Relaxed structures: amorphous Nb56Ta34Si10 oxide

A learned potential made each cell by melting and quenching, and DFT then relaxed it at 0 K.

A cell of the glass, with its volume free (Nb16O71Si3Ta10), relaxed in r2SCAN+rVV10:
100
Lattice="11.1864 0 0 0 11.1864 0 0 0 11.1864" pbc="T T T"
O 2.695 3.444 0.013
O 0.067 4.061 0.198
Ta 7.812 0.987 0.432
O 6.718 5.617 0.634
O 5.212 9.797 0.655
Nb 7.993 6.936 0.952
O 9.61 0.626 1.109
O 7.809 2.785 1.105
O 9.202 5.34 1.139
Nb 10.996 6.04 1.118
Si 0.002 0.349 1.263
Nb 1.47 3.374 1.447
O 3.967 7.515 1.464
O 1.203 7.477 1.603
O 4.185 1.512 1.918
O 0.715 1.705 1.851
O 9.856 7.61 1.913
O 5.295 3.894 2.007
Ta 7.144 4.258 2.029
O 6.857 0.319 2.13
O 7.029 8.027 2.074
Nb 4.629 10.887 2.067
O 0.746 4.932 2.344
O 0.226 10.249 2.258
O 3.091 9.878 2.354
Si 4.273 2.91 2.801
O 2.779 3.471 2.825
Ta 2.577 7.935 2.775
O 7.731 5.853 3.053
O 8.935 9.994 3.095
Nb 10.395 8.956 3.226
O 2.905 6.259 3.659
O 7.274 3.401 3.757
O 5.066 10.836 3.913
Nb 7.161 7.407 4.031
Nb 7.411 11.011 3.983
O 0.951 8.225 4.116
O 6.76 9.257 4.086
O 4.817 2.77 4.307
O 9.129 0.893 4.399
O 5.516 6.638 4.532
O 9.086 7.778 4.538
O 3.598 8.526 4.572
Si 6.33 2.764 4.911
O 2.983 0.691 4.985
O 6.685 1.202 5.112
Ta 3.783 6.514 5.315
O 10.563 9.645 5.331
Ta 4.012 10.238 5.486
O 8.156 10.316 5.826
O 0.349 0.988 5.915
Nb 9.747 0.464 6.073
O 7.263 7.606 6.102
O 4.131 4.918 6.16
O 1.929 6.86 6.166
Nb 0.885 8.447 6.154
O 2.116 9.881 6.167
O 6.448 3.566 6.311
Nb 8.909 8.634 6.37
O 5.412 9.334 6.394
Nb 2.118 0.938 6.641
O 9.156 1.96 6.999
O 10.49 7.745 7.019
O 3.991 0.155 7.207
O 2.473 2.57 7.347
O 4.038 7.408 7.302
Nb 5.402 4.446 7.722
O 6.092 6.166 7.826
Ta 5.95 8.152 7.82
O 9.641 10.232 7.797
O 6.839 1.216 8.131
O 1.05 5.525 8.244
O 7.874 8.482 8.167
O 1.329 0.043 8.274
O 1.563 8.419 8.272
O 4.771 2.671 8.434
Ta 2.533 6.696 8.38
Ta 8.147 2.653 8.499
O 9.547 4.12 8.678
O 3.635 4.841 8.734
O 5.55 9.929 8.815
Nb 5.25 0.602 8.918
O 6.869 3.943 8.92
O 1.024 3.036 9.244
Ta 2.991 2.937 9.288
Nb 11.142 4.548 9.456
Nb 9.078 9.329 9.506
Ta 1.311 10.033 9.651
O 3.476 1.165 9.767
O 5.573 7.678 9.799
O 8.685 1.842 10.037
O 2.946 7.043 10.131
O 10.857 9.118 10.05
O 2.987 9.586 10.365
O 11.159 6.305 10.473
O 8.516 7.769 10.549
O 8.201 10.494 10.542
O 6.135 0.957 10.661
Nb 4.293 8.308 10.961
O 0.792 0.043 11.061

A cell of the glass, with its volume free (Nb16O71Si3Ta10), relaxed in r2SCAN+rVV10:
100
Lattice="11.2048 0 0 0 11.2048 0 0 0 11.2048" pbc="T T T"
Nb 6.23 6.064 0.62
O 3.078 11.184 0.611
O 2.73 2.723 0.651
O 4.578 7.177 0.727
O 7.438 2.473 0.839
O 9.781 3.841 0.845
O 5.203 4.564 0.831
O 2.682 5.339 0.999
Nb 6.591 9.579 1.141
O 9.984 1.344 1.333
O 10.25 7.914 1.258
O 7.732 5.348 1.4
O 6.906 7.816 1.603
Ta 3.623 3.959 1.897
O 6.955 0.095 1.976
Nb 3.239 10.275 2.186
O 2.238 8.619 2.252
O 4.947 9.715 2.331
O 10.901 10.336 2.289
O 4.989 2.465 2.384
Ta 6.718 1.912 2.536
Ta 9.123 4.563 2.508
Si 10.281 8.86 2.576
Si 10.445 0.638 2.713
O 4.381 5.193 3.227
O 8.781 9.043 3.174
O 7.984 3.296 3.258
O 2.375 3.418 3.297
O 10.832 4.304 3.39
O 8.948 6.266 3.449
O 3.041 0.349 3.523
O 0.444 1.329 3.542
O 1.808 6.239 3.505
Si 1.635 7.836 3.585
O 9.122 0.619 3.651
O 0.056 8.165 3.655
O 6.305 6.54 4.304
Nb 7.811 7.554 4.272
O 6.702 1.243 4.383
Ta 1.215 4.594 4.364
O 6.867 9.322 4.698
Nb 1.921 1.296 4.822
Ta 7.967 10.832 4.839
O 2.417 8.497 4.86
Nb 4.865 5.294 5.012
O 5.859 3.77 5.242
O 3.029 4.827 5.499
O 1.156 3.069 5.676
O 0.366 5.782 5.69
O 9.444 10.02 5.699
O 1.526 11.019 5.739
O 3.342 1.988 6.03
O 8.59 7.478 5.985
Nb 7.038 2.387 6.079
O 8.537 3.183 6.278
O 0.151 8.332 6.416
O 7.64 0.508 6.499
O 4.905 6.619 6.467
Nb 2.052 9.087 6.668
Nb 2.792 3.463 7.139
Nb 9.597 8.73 7.069
O 3.757 9.536 7.334
Nb 0.521 6.293 7.439
O 4.38 4.365 7.628
O 2.125 7.423 7.601
O 6.035 2.359 7.738
O 7.073 5.336 7.679
O 1.472 4.776 7.906
O 9.93 5.503 7.899
Ta 5.339 5.994 8.179
O 1.32 10.203 8.179
O 9.888 10.482 8.168
O 8.181 8.809 8.407
O 10.681 7.786 8.651
O 5.458 7.854 8.708
O 6.297 10.564 8.688
O 2.719 2.508 8.77
Ta 8.481 5.23 9.004
Ta 4.518 9.419 9.12
Nb 5.727 1.246 9.173
O 4.004 0.191 9.281
Nb 8.217 10.539 9.32
Nb 0.171 10.874 9.439
O 8.748 3.508 9.617
O 3.869 5.868 9.595
O 9.711 0.756 9.97
O 7.42 1.129 9.986
O 6.653 5.858 9.999
O 3.149 8.595 10.103
O 1.112 1.069 10.243
O 9.204 6.393 10.351
Nb 2.951 1.549 10.471
O 4.887 2.197 10.494
Ta 10.656 7.604 10.619
O 11.169 9.512 10.638
O 1.04 6.717 10.659
Nb 3.056 6.754 10.939
O 5.481 9.699 10.932
O 8.153 9.788 10.999
Ta 9.046 2.27 11.137

A cell of the glass, with its volume free (Nb16O71Si3Ta10), relaxed in r2SCAN+rVV10:
100
Lattice="11.5599 0 0 0 11.5599 0 0 0 11.5599" pbc="T T T"
Nb 4.793 5.636 0.041
Ta 9.083 8.662 0.054
O 3.08 6.45 0.43
O 7.222 8.901 0.35
O 8.936 10.996 0.549
Ta 11.336 3.332 0.612
O 3.919 10.171 0.607
Nb 6.448 0.652 0.712
Nb 0.798 10.257 0.656
O 5.029 1.781 0.831
O 10.219 1.831 0.965
O 5.218 4.22 1.109
O 1.348 4.431 1.112
Nb 5.511 8.842 1.073
Nb 1.471 6.734 1.216
O 5.379 6.97 1.335
O 1.589 8.643 1.308
O 2.102 11.521 1.669
O 9.203 7.93 1.809
O 5.842 10.822 1.943
O 7.702 1.29 2.073
O 11.278 11.024 2.076
Ta 9.426 0.539 2.19
Nb 4.81 2.885 2.535
Ta 3.782 10.913 2.494
O 11.078 3.788 2.649
O 1.475 2.106 2.848
O 6.759 8.488 2.86
O 4.324 9.01 2.869
O 1.393 6.1 3.031
Ta 1.459 4.159 3.106
O 4.331 1.143 3.152
O 3.396 3.901 3.152
O 8.084 5.572 3.188
Ta 1.004 0.401 3.445
O 6.265 3.5 3.485
Ta 8.238 7.468 3.475
O 8.866 10.741 3.493
O 10.625 1.298 3.618
O 8.801 3.123 3.897
O 2.505 10.699 3.873
Si 7.633 4.23 4.012
Ta 5.379 8.175 4.428
O 9.484 8.381 4.612
Nb 10.577 3.103 4.67
O 0.77 3.901 4.847
O 11.273 10.605 4.804
O 7.045 7.342 4.983
O 4.36 6.687 5.162
Nb 9.43 10.209 5.199
O 1.388 0.884 5.29
O 5.299 9.51 5.53
O 7.336 4.593 5.552
O 8.4 0.384 5.751
O 9.92 4.472 5.819
O 10.61 1.917 6.246
O 8.105 9.522 6.635
Nb 0.591 11.302 6.587
Si 3.815 6.51 6.676
O 2.554 7.537 6.767
Ta 8.457 4.551 7.116
O 3.262 5.037 7.141
O 1.329 9.739 7.085
O 10.283 10.907 7.069
Nb 9.184 1.075 7.244
O 8.372 2.79 7.641
O 4.947 6.907 7.788
O 6.984 5.285 8.031
O 1.002 0.698 8.171
Nb 7.345 9.653 8.278
O 7.783 0.114 8.441
O 9.658 5.463 8.363
Nb 1.778 8.167 8.379
O 5.478 10.037 8.468
Si 6.232 6.535 8.692
O 7.191 7.829 8.689
O 2.492 2.784 8.793
Ta 2.546 4.696 8.894
O 0.049 7.537 8.891
O 10.024 1.053 9.231
O 2.561 6.695 9.194
O 0.709 4.907 9.263
O 2.742 9.415 9.423
Nb 1.864 1.256 9.737
Nb 10.739 6.016 9.788
O 8.629 9.786 9.808
O 3.507 0.421 10.015
Nb 4.401 10.187 10.05
Nb 8.724 0.245 10.203
O 5.998 6.064 10.231
O 3.74 4.593 10.321
O 9.3 7.132 10.595
O 1.026 11.222 10.692
O 4.936 8.508 10.765
O 6.11 11.069 10.796
O 7.693 1.563 10.947
O 0.944 2.331 11.043
O 10.363 4.428 11.076
O 0.163 6.623 11.537
O 10.874 9.356 11.52

A cell of the glass, with its volume free (Nb17O71Si3Ta9), relaxed in r2SCAN+rVV10:
100
Lattice="11.4727 0 0 0 11.4727 0 0 0 11.4727" pbc="T T T"
O 0.135 7.837 0.106
Ta 8.601 10.071 0.071
O 6.939 9.076 0.201
O 11.034 10.471 0.265
O 4.083 5.812 0.491
O 2.104 10.507 0.525
Nb 5.143 7.305 0.788
O 1.534 4.552 0.922
O 9.288 8.45 0.956
O 11.223 1.502 1.106
Ta 0.337 6.01 1.122
Ta 0.894 9.22 1.276
O 2.483 1.781 1.422
O 6.707 6.456 1.446
Ta 4.43 1.285 1.494
O 1.672 7.355 1.708
O 8.472 10.821 1.883
O 6.27 1.018 2.033
O 4.449 3.079 2.232
O 4.34 7.722 2.379
Ta 1.012 1.795 2.578
O 11.154 9.466 2.633
O 10.961 5.777 2.706
O 3.921 11.437 2.729
O 2.301 9.304 2.926
O 7.781 8.215 3.113
Nb 9.257 9.319 3.133
O 1.374 0.142 3.341
Nb 7.182 6.357 3.32
O 3.117 5.438 3.369
Nb 7.384 0.402 3.526
O 6.064 4.72 3.525
Nb 2.677 7.272 3.556
Si 2.736 10.723 3.578
O 10.96 2.181 3.854
Ta 4.383 4.036 3.871
O 1.907 2.827 4.031
O 8.792 5.805 4.053
O 0.933 7.156 4.324
O 8.776 10.681 4.301
O 9.983 8.15 4.51
Nb 10.646 6.435 4.622
O 6.027 7.099 4.554
O 6.07 11.275 4.576
O 7.531 1.862 4.674
O 4.76 2.434 4.927
O 3.134 10.614 5.12
O 0.312 4.748 5.177
O 3.44 7.622 5.172
Nb 0.336 2.975 5.323
O 4.42 5.079 5.643
Nb 6.026 1.538 5.977
Nb 5.007 6.769 6.115
O 9.938 3.126 6.205
O 5.294 8.945 6.399
O 10.265 6.341 6.539
Nb 4.043 10.13 6.756
O 4.873 0.387 6.939
O 6.641 6.35 6.979
O 0.957 2.198 7.095
O 6.051 2.894 7.27
O 1.275 6.639 7.449
O 2.565 9.142 7.431
O 7.568 0.728 7.468
Si 11.227 6.254 7.835
Nb 9.584 3.745 7.892
O 4.169 7.023 7.938
O 3.509 2.486 8.342
O 8.142 4.793 8.254
O 11.133 4.705 8.379
Nb 2.515 7.565 8.539
O 7.055 8.278 8.573
Nb 1.673 1.846 8.839
Nb 6.869 6.312 8.849
O 4.642 10.006 8.939
O 9.363 2.257 8.976
Ta 5.145 3.096 9.003
O 10.801 7.228 9.032
O 5.502 4.91 9.067
O 2.536 0.129 9.157
Nb 7.942 0.951 9.196
O 6.545 2.014 9.791
O 2.44 5.94 9.866
Ta 6.068 9.143 9.895
O 0.245 1.06 9.954
O 1.725 3.289 9.984
O 2.279 8.766 9.983
O 9.376 9.2 10.01
O 7.278 10.759 9.991
O 8.252 6.52 10.164
O 5.678 7.191 10.246
Nb 3.256 10.429 10.492
Ta 9.809 7.452 10.657
O 4.27 3.285 10.792
O 9.278 0.477 10.868
Nb 2.875 4.574 11.012
O 4.373 0.393 11.288
Si 10.907 0.573 11.271
O 4.516 9.075 11.325
O 10.399 5.686 11.421

A cell of the glass, with its volume free (Nb16O71Si3Ta10), relaxed in r2SCAN+rVV10:
100
Lattice="11.1809 0 0 0 11.1809 0 0 0 11.1809" pbc="T T T"
Si 1.644 2.433 0.341
O 2.596 5.586 0.301
O 0.686 7.43 0.331
O 1.606 9.966 0.253
O 6.117 1.796 0.525
O 8.653 8.194 0.733
Ta 0.753 5.561 0.868
O 4.562 3.807 1.226
O 2.317 1.297 1.337
O 9.652 1.304 1.498
O 1.166 3.545 1.453
O 10.09 5.984 1.524
O 6.192 10.405 1.512
Ta 2.154 10.694 1.891
Nb 5.694 2.691 2.317
O 3.752 9.94 2.265
Ta 9.203 7.367 2.371
O 4.55 6.33 2.549
O 7.532 2.436 2.668
O 1.196 5.608 2.821
O 10.181 3.728 3.011
O 4.897 1.311 3.058
Nb 9.291 2.111 3.106
O 7.774 6.421 3.109
O 8.744 9.172 3.169
Nb 5.488 10.064 3.272
O 1.165 10.335 3.445
Nb 3.072 5.931 3.549
O 10.753 7.713 3.472
Nb 0.914 3.647 3.582
O 5.984 4.308 3.555
O 5.844 8.328 3.647
O 0.661 1.791 3.804
O 2.77 3.991 3.841
Nb 6.044 6.106 3.874
O 2.342 7.612 4.016
O 9.73 0.423 4.093
O 6.968 10.873 4.232
Ta 8.627 10.124 4.716
O 4.276 10.38 4.837
Ta 0.722 8.203 4.898
O 4.266 5.82 5.028
Nb 0.402 0.364 5.151
O 8.693 2.528 5.182
O 0.371 4.198 5.301
O 10.704 9.759 5.423
O 6.68 6.428 5.699
O 8.292 8.578 5.823
O 0.391 6.782 5.975
O 2.019 0.844 6.082
O 2.052 9.16 6.102
O 4.767 7.869 6.234
O 10.617 1.237 6.395
Nb 3.819 9.604 6.433
O 8.084 0.144 6.685
Ta 6.751 8.034 6.776
O 6.003 9.866 6.797
Nb 8.778 2.097 6.933
Ta 0.867 5.024 6.967
O 2.592 5.777 6.952
O 5.336 4.455 7.093
Ta 4.459 6.074 7.174
O 6.982 2.52 7.625
O 1.526 3.279 7.638
O 4.253 2.23 7.691
O 9.511 3.635 7.718
Nb 2.485 1.629 7.764
Si 7.076 10.662 7.785
O 3.658 10.937 7.779
Si 5.564 3.137 8.054
O 11.013 5.606 8.34
O 6.126 6.995 8.259
O 7.801 9.259 8.332
O 4.111 8.728 8.453
O 9.477 1.073 8.78
O 1.467 9.064 8.942
O 6.338 0.244 8.977
O 3.984 5.935 9.055
O 1.975 0.589 9.196
Nb 9.612 4.548 9.461
O 9.892 8.124 9.501
Nb 3.096 10.017 9.513
O 5.329 3.611 9.584
O 8.372 5.716 9.707
Nb 5.071 7.561 10.048
Ta 0.281 8.814 10.339
Nb 8.47 9.139 10.308
O 8.995 2.975 10.494
O 2.725 3.091 10.497
O 6.478 8.814 10.468
Nb 9.714 1.243 10.579
O 11.16 4.653 10.638
O 4.224 11.034 10.678
O 0.349 1.783 10.781
Ta 4.084 4.57 10.751
O 3.664 8.474 10.791
O 10.253 10.223 10.77
O 8.059 11.001 10.794
Nb 6.082 0.128 11.016
O 5.334 6.105 11.152
